Relaxed structures from a DFT study of Tl on In's site at the antiphase boundary on (110) in InAs (F-43m)

They can include metastable forms and reference structures, such as a clean host or a free molecule. Learned potentials proposed many of the starting structures, and made any amorphous part.

A guest at one site (As64In63Tl), relaxed in r2SCAN:
128
Lattice="8.6396 -6.1091 0 8.6396 6.1091 0 0 0 34.6394" pbc="T T T"
As 4.319 -1.243 0.999
As 8.64 -1.242 1
As 12.962 -1.243 0.999
As 8.64 4.87 1
In 6.48 -2.768 1.074
In 10.8 -2.768 1.074
In 6.482 3.34 1.07
In 10.798 3.341 1.07
In 4.314 0.289 3.147
In 8.64 0.291 3.148
In 12.966 0.289 3.147
In 8.64 -5.82 3.155
As 6.482 -4.291 3.24
As 10.798 -4.291 3.24
As 6.476 1.809 3.231
As 10.805 1.808 3.231
As 4.316 -1.219 5.307
As 8.64 -1.22 5.306
As 12.965 -1.219 5.307
As 8.64 4.887 5.304
In 6.478 -2.735 5.397
In 10.803 -2.735 5.397
In 6.489 3.376 5.375
In 10.791 3.376 5.375
As 6.479 -4.372 7.53
As 10.802 -4.372 7.53
As 6.49 1.727 7.515
As 10.791 1.727 7.515
In 8.64 0.14 7.571
In 4.316 0.17 7.557
In 12.965 0.17 7.557
Tl 8.641 -6.062 7.713
In 4.327 -1.643 9.644
In 12.954 -1.643 9.644
As 6.469 -3.237 9.702
As 10.811 -3.237 9.702
In 8.64 -1.676 9.655
As 6.445 2.836 9.704
As 10.835 2.836 9.704
In 8.64 4.324 9.801
In 2.174 1.229 11.833
In 6.475 1.2 11.85
In 10.806 1.2 11.85
In 15.106 1.229 11.833
As 4.314 -0.311 11.929
As 8.64 -0.309 11.922
As 12.967 -0.311 11.929
As 8.64 5.831 11.954
As 6.481 -3.34 13.999
As 10.799 -3.34 13.999
As 6.483 2.767 13.997
As 10.798 2.767 13.997
In 4.319 -1.819 14.09
In 8.64 -1.813 14.085
In 12.962 -1.819 14.09
In 8.64 4.296 14.1
As 4.32 -0.285 16.236
As 8.64 -0.286 16.236
As 12.96 -0.285 16.235
In 2.161 1.243 16.164
In 6.481 1.241 16.165
In 10.799 1.241 16.164
In 15.119 1.243 16.164
As 8.64 5.827 16.244
As 6.48 -3.34 18.326
As 10.801 -3.34 18.327
As 6.48 2.769 18.326
As 10.801 2.769 18.326
In 4.32 -1.813 18.399
In 8.64 -1.814 18.399
In 12.96 -1.813 18.399
In 8.64 4.294 18.404
In 2.161 1.238 20.476
In 6.48 1.237 20.476
In 10.8 1.237 20.476
In 15.12 1.238 20.476
As 4.32 -0.287 20.563
As 8.64 -0.287 20.563
As 12.96 -0.287 20.563
As 8.64 5.822 20.566
As 6.48 -3.361 22.634
As 10.8 -3.361 22.634
As 6.48 2.748 22.634
As 10.8 2.748 22.634
In 4.32 -1.843 22.719
In 8.64 -1.843 22.719
In 12.96 -1.843 22.719
In 8.64 4.266 22.72
As 4.32 -0.196 24.85
As 8.64 -0.196 24.85
As 12.96 -0.196 24.85
In 2.161 1.382 24.898
In 6.48 1.382 24.898
In 10.8 1.382 24.898
In 15.12 1.382 24.898
As 8.64 5.913 24.85
In 6.48 -2.908 26.98
In 10.8 -2.908 26.98
As 4.32 -1.33 27.026
As 8.64 -1.33 27.026
As 12.96 -1.33 27.026
In 6.481 3.201 26.979
In 10.8 3.201 26.979
As 8.64 4.779 27.026
In 8.64 -5.792 29.159
As 6.48 -4.275 29.242
As 10.8 -4.275 29.242
In 4.32 0.316 29.159
In 8.64 0.316 29.159
In 12.96 0.316 29.159
As 6.48 1.834 29.242
As 10.8 1.834 29.242
As 4.32 -1.239 31.313
As 8.64 -1.24 31.312
As 12.96 -1.239 31.313
As 8.64 4.87 31.312
In 6.48 -2.764 31.402
In 10.801 -2.764 31.402
In 6.48 3.345 31.4
In 10.8 3.345 31.4
In 8.64 -5.822 33.478
In 4.32 0.287 33.479
In 8.64 0.286 33.478
In 12.961 0.287 33.479
As 6.481 1.812 33.547
As 10.8 1.812 33.547
As 6.481 -4.296 33.55
As 10.8 -4.296 33.55

A guest at one site (As64In63Tl), relaxed in r2SCAN:
128
Lattice="8.6396 -6.1091 0 8.6396 6.1091 0 0 0 34.6394" pbc="T T T"
As 4.325 -1.246 0.996
As 8.644 -1.235 0.999
As 12.958 -1.235 0.999
As 8.637 4.865 0.996
In 6.488 -2.765 1.067
In 10.8 -2.766 1.059
In 6.475 3.344 1.067
In 10.801 3.343 1.072
In 8.636 -5.824 3.146
In 4.322 0.286 3.144
In 8.634 0.303 3.143
In 12.965 0.303 3.143
As 6.486 -4.285 3.236
As 10.799 -4.312 3.201
As 6.473 1.825 3.236
As 10.799 1.819 3.24
As 4.314 -1.214 5.313
As 8.599 -1.186 5.312
As 13.004 -1.184 5.314
As 8.649 4.894 5.314
In 6.469 -2.736 5.396
Tl 10.803 -2.736 5.413
In 6.493 3.373 5.397
In 10.802 3.371 5.399
As 6.48 -4.378 7.538
As 6.479 1.731 7.538
As 10.799 1.725 7.533
In 8.626 -5.972 7.586
As 10.799 -4.418 7.581
In 4.333 0.137 7.587
In 8.636 0.151 7.587
In 12.963 0.153 7.589
As 6.488 -3.253 9.718
As 10.8 -3.257 9.733
In 4.326 -1.681 9.669
In 8.645 -1.673 9.665
In 12.955 -1.674 9.666
As 6.473 2.857 9.717
As 10.8 2.857 9.711
In 8.636 4.429 9.67
In 6.479 1.207 11.847
In 10.8 1.211 11.846
In 15.122 1.206 11.847
As 4.319 -0.311 11.931
As 8.641 -0.307 11.93
As 12.959 -0.307 11.93
In 2.161 1.208 11.863
As 8.642 5.798 11.932
As 6.481 -3.345 14.001
As 10.8 -3.342 14.011
As 6.479 2.764 14.001
As 10.8 2.764 14.001
In 4.321 -1.822 14.09
In 8.64 -1.818 14.089
In 12.961 -1.818 14.089
In 8.64 4.287 14.09
As 4.321 -0.289 16.238
As 8.64 -0.288 16.237
As 12.961 -0.288 16.238
In 2.161 1.237 16.172
In 6.48 1.238 16.166
In 10.8 1.237 16.166
In 15.121 1.238 16.166
As 8.64 5.82 16.238
As 6.481 -3.343 18.328
As 10.8 -3.342 18.331
As 6.48 2.766 18.328
As 10.8 2.766 18.327
In 4.321 -1.817 18.399
In 8.64 -1.816 18.399
In 12.961 -1.816 18.399
In 8.64 4.292 18.399
In 2.161 1.234 20.478
In 6.48 1.235 20.476
In 10.8 1.235 20.476
In 15.121 1.235 20.476
As 4.321 -0.29 20.564
As 8.64 -0.29 20.564
As 12.96 -0.29 20.564
As 8.641 5.819 20.564
As 6.481 -3.363 22.633
As 10.8 -3.362 22.634
As 6.48 2.746 22.633
As 10.8 2.746 22.633
In 4.321 -1.846 22.718
In 8.64 -1.845 22.718
In 12.96 -1.845 22.718
In 8.64 4.263 22.718
As 4.321 -0.198 24.849
As 8.64 -0.197 24.849
As 12.96 -0.197 24.849
As 8.641 5.911 24.849
In 2.161 1.38 24.897
In 6.48 1.38 24.897
In 10.8 1.381 24.897
In 15.121 1.381 24.897
In 6.481 -2.908 26.977
In 10.8 -2.908 26.975
As 4.321 -1.331 27.025
As 8.64 -1.33 27.025
As 12.96 -1.33 27.025
In 6.48 3.201 26.977
In 10.8 3.201 26.977
As 8.64 4.778 27.025
In 8.64 -5.792 29.156
As 6.481 -4.274 29.241
As 10.8 -4.275 29.237
In 4.321 0.317 29.156
In 8.64 0.318 29.156
In 12.961 0.318 29.156
As 6.48 1.835 29.241
As 10.8 1.835 29.241
As 4.321 -1.239 31.31
As 8.641 -1.237 31.311
As 12.96 -1.237 31.311
As 8.64 4.87 31.31
In 6.482 -2.763 31.399
In 10.801 -2.762 31.393
In 6.479 3.346 31.399
In 10.8 3.347 31.398
In 8.641 -5.823 33.475
As 6.483 -4.295 33.546
As 10.8 -4.296 33.538
In 4.32 0.286 33.475
In 8.641 0.291 33.475
In 12.96 0.291 33.475
As 6.478 1.814 33.546
As 10.8 1.817 33.548

A guest at one site (As64In63Tl), relaxed in r2SCAN:
128
Lattice="8.6396 -6.1091 0 8.6396 6.1091 0 0 0 34.6394" pbc="T T T"
As 4.315 -1.232 1
As 8.64 -1.238 1.004
As 12.966 -1.233 1
As 8.64 4.835 0.953
In 6.475 -2.757 1.071
In 10.806 -2.757 1.07
In 6.472 3.331 1.067
In 10.809 3.332 1.067
Tl 8.641 -5.828 3.145
As 6.445 -4.263 3.245
As 10.836 -4.263 3.244
In 4.329 0.293 3.155
In 8.641 0.292 3.154
In 12.952 0.293 3.154
As 6.486 1.819 3.243
As 10.795 1.82 3.242
As 4.314 -1.211 5.319
As 8.64 -1.217 5.316
As 12.966 -1.212 5.319
In 6.475 -2.726 5.408
In 10.806 -2.727 5.408
In 6.475 3.363 5.407
In 10.806 3.363 5.407
As 8.64 4.866 5.36
As 6.481 -4.378 7.538
As 10.8 -4.379 7.538
As 6.477 1.717 7.54
As 10.805 1.717 7.54
In 8.64 -5.954 7.598
In 4.313 0.146 7.587
In 8.641 0.144 7.582
In 12.968 0.145 7.586
As 6.48 -3.248 9.716
As 10.801 -3.248 9.716
In 4.318 -1.674 9.667
In 8.64 -1.671 9.667
In 12.963 -1.674 9.666
As 6.481 2.855 9.713
As 10.8 2.855 9.713
In 8.64 4.433 9.671
In 2.161 1.211 11.846
In 6.481 1.21 11.846
In 10.8 1.21 11.846
In 15.12 1.211 11.846
As 4.32 -0.307 11.93
As 8.641 -0.307 11.931
As 12.961 -0.307 11.929
As 8.641 5.802 11.933
As 6.48 -3.343 14
As 10.801 -3.343 14
As 6.48 2.766 14
As 10.8 2.766 14
In 4.321 -1.819 14.088
In 8.64 -1.819 14.088
In 12.96 -1.819 14.088
In 8.64 4.29 14.09
As 4.321 -0.288 16.236
As 8.64 -0.287 16.236
As 12.96 -0.288 16.236
In 2.161 1.239 16.165
In 6.48 1.239 16.165
In 10.8 1.238 16.165
In 15.12 1.239 16.165
As 8.64 5.822 16.238
As 6.48 -3.342 18.326
As 10.8 -3.342 18.326
As 6.481 2.767 18.326
As 10.8 2.767 18.326
In 4.321 -1.816 18.398
In 8.64 -1.816 18.398
In 12.96 -1.816 18.398
In 8.64 4.293 18.398
In 2.161 1.235 20.475
In 6.48 1.235 20.474
In 10.8 1.235 20.474
In 15.12 1.235 20.475
As 4.321 -0.29 20.562
As 8.64 -0.29 20.562
As 12.96 -0.29 20.562
As 8.64 5.82 20.562
As 6.48 -3.363 22.632
As 10.801 -3.363 22.632
As 6.481 2.746 22.632
As 10.8 2.746 22.632
In 4.32 -1.845 22.717
In 8.64 -1.845 22.717
In 12.96 -1.845 22.717
In 8.64 4.263 22.716
As 4.321 -0.198 24.848
As 8.64 -0.198 24.848
As 12.96 -0.198 24.848
As 8.64 5.911 24.846
In 2.161 1.38 24.896
In 6.481 1.38 24.896
In 10.8 1.379 24.896
In 15.12 1.38 24.896
In 6.48 -2.909 26.977
In 10.801 -2.91 26.977
As 4.32 -1.331 27.024
As 8.64 -1.332 27.024
As 12.961 -1.331 27.024
In 6.481 3.2 26.976
In 10.8 3.2 26.976
As 8.64 4.778 27.021
In 8.64 -5.792 29.15
As 6.481 -4.275 29.241
As 10.8 -4.275 29.241
In 4.32 0.316 29.156
In 8.64 0.315 29.155
In 12.961 0.316 29.156
As 6.48 1.832 29.238
As 10.8 1.832 29.239
As 4.318 -1.241 31.309
As 8.64 -1.238 31.311
As 12.963 -1.241 31.309
As 8.64 4.868 31.301
In 6.481 -2.763 31.399
In 10.8 -2.763 31.399
In 6.482 3.342 31.397
In 10.799 3.342 31.397
In 8.64 -5.818 33.462
As 10.798 -4.291 33.55
In 4.314 0.287 33.472
In 8.641 0.286 33.478
In 12.968 0.287 33.472
As 6.476 1.807 33.543
As 10.805 1.807 33.543
As 6.483 -4.291 33.55

A guest at one site (As64In63Tl), relaxed in r2SCAN:
128
Lattice="8.6396 -6.1091 0 8.6396 6.1091 0 0 0 34.6394" pbc="T T T"
As 4.316 -1.236 1.004
As 8.602 -1.207 1.004
As 12.999 -1.207 1.004
As 8.646 4.873 1.004
In 6.471 -2.765 1.076
Tl 10.801 -2.768 1.091
In 6.489 3.344 1.076
In 10.801 3.344 1.076
In 8.631 -5.828 3.163
As 6.486 -4.284 3.248
In 4.329 0.281 3.163
In 8.634 0.303 3.162
In 12.966 0.303 3.162
As 6.474 1.826 3.248
As 10.8 1.82 3.244
As 10.8 -4.327 3.294
As 4.325 -1.226 5.324
As 8.643 -1.215 5.317
As 12.958 -1.215 5.317
As 8.637 4.883 5.324
In 6.488 -2.738 5.408
In 10.8 -2.734 5.415
In 6.474 3.372 5.408
In 10.801 3.37 5.402
As 6.482 -4.387 7.537
As 10.8 -4.383 7.543
As 6.479 1.722 7.538
As 10.8 1.725 7.536
In 8.642 -5.964 7.585
In 4.319 0.145 7.585
In 8.641 0.146 7.584
In 12.959 0.146 7.584
As 6.481 -3.252 9.713
As 10.8 -3.252 9.72
In 4.32 -1.674 9.665
In 8.641 -1.674 9.665
In 12.96 -1.674 9.665
As 6.48 2.857 9.713
As 10.8 2.857 9.713
In 8.641 4.434 9.665
In 2.161 1.209 11.848
In 6.48 1.21 11.844
In 10.8 1.21 11.844
In 15.12 1.21 11.844
As 4.321 -0.308 11.929
As 8.64 -0.307 11.928
As 12.961 -0.307 11.928
As 8.64 5.801 11.929
As 6.481 -3.344 13.999
As 10.8 -3.343 14.001
As 6.48 2.765 13.999
As 10.8 2.765 13.999
In 4.321 -1.82 14.087
In 8.64 -1.819 14.086
In 12.96 -1.819 14.086
In 8.64 4.29 14.087
As 4.32 -0.288 16.235
As 8.64 -0.287 16.235
As 12.96 -0.287 16.235
In 2.161 1.239 16.164
In 6.48 1.239 16.163
In 10.8 1.239 16.163
In 15.12 1.239 16.163
As 8.64 5.821 16.235
As 6.481 -3.342 18.325
As 10.8 -3.342 18.325
As 6.48 2.767 18.325
As 10.8 2.767 18.325
In 4.321 -1.816 18.396
In 8.64 -1.816 18.396
In 12.96 -1.816 18.396
In 8.64 4.293 18.396
In 2.161 1.235 20.473
In 6.48 1.236 20.473
In 10.8 1.236 20.473
In 15.12 1.236 20.473
As 4.321 -0.289 20.561
As 8.64 -0.289 20.561
As 12.96 -0.289 20.561
As 8.64 5.82 20.561
As 6.481 -3.362 22.631
As 10.8 -3.362 22.63
As 6.48 2.747 22.631
As 10.8 2.747 22.631
In 4.321 -1.845 22.715
In 8.64 -1.844 22.715
In 12.96 -1.844 22.715
In 8.64 4.264 22.715
As 4.321 -0.197 24.846
As 8.64 -0.196 24.846
As 12.961 -0.197 24.846
As 8.64 5.912 24.846
In 2.161 1.38 24.892
In 6.48 1.381 24.895
In 10.8 1.381 24.894
In 15.121 1.381 24.894
In 6.482 -2.908 26.975
In 10.8 -2.907 26.971
As 4.321 -1.331 27.022
As 8.641 -1.329 27.023
As 12.96 -1.329 27.023
In 6.479 3.201 26.976
In 10.8 3.201 26.975
As 8.64 4.778 27.022
In 8.641 -5.794 29.154
As 6.483 -4.275 29.238
As 10.8 -4.275 29.232
In 4.32 0.315 29.154
In 8.641 0.319 29.154
In 12.96 0.319 29.154
As 6.478 1.834 29.239
As 10.8 1.837 29.239
As 4.325 -1.243 31.307
As 8.643 -1.233 31.31
As 12.958 -1.233 31.31
As 8.637 4.866 31.306
In 6.487 -2.762 31.395
In 10.8 -2.761 31.388
In 6.475 3.347 31.395
In 10.801 3.346 31.399
In 8.636 -5.828 33.473
As 6.486 -4.287 33.548
As 10.8 -4.316 33.514
In 4.325 0.282 33.472
In 8.635 0.3 33.471
In 12.965 0.3 33.471
As 6.474 1.823 33.548
As 10.8 1.818 33.551
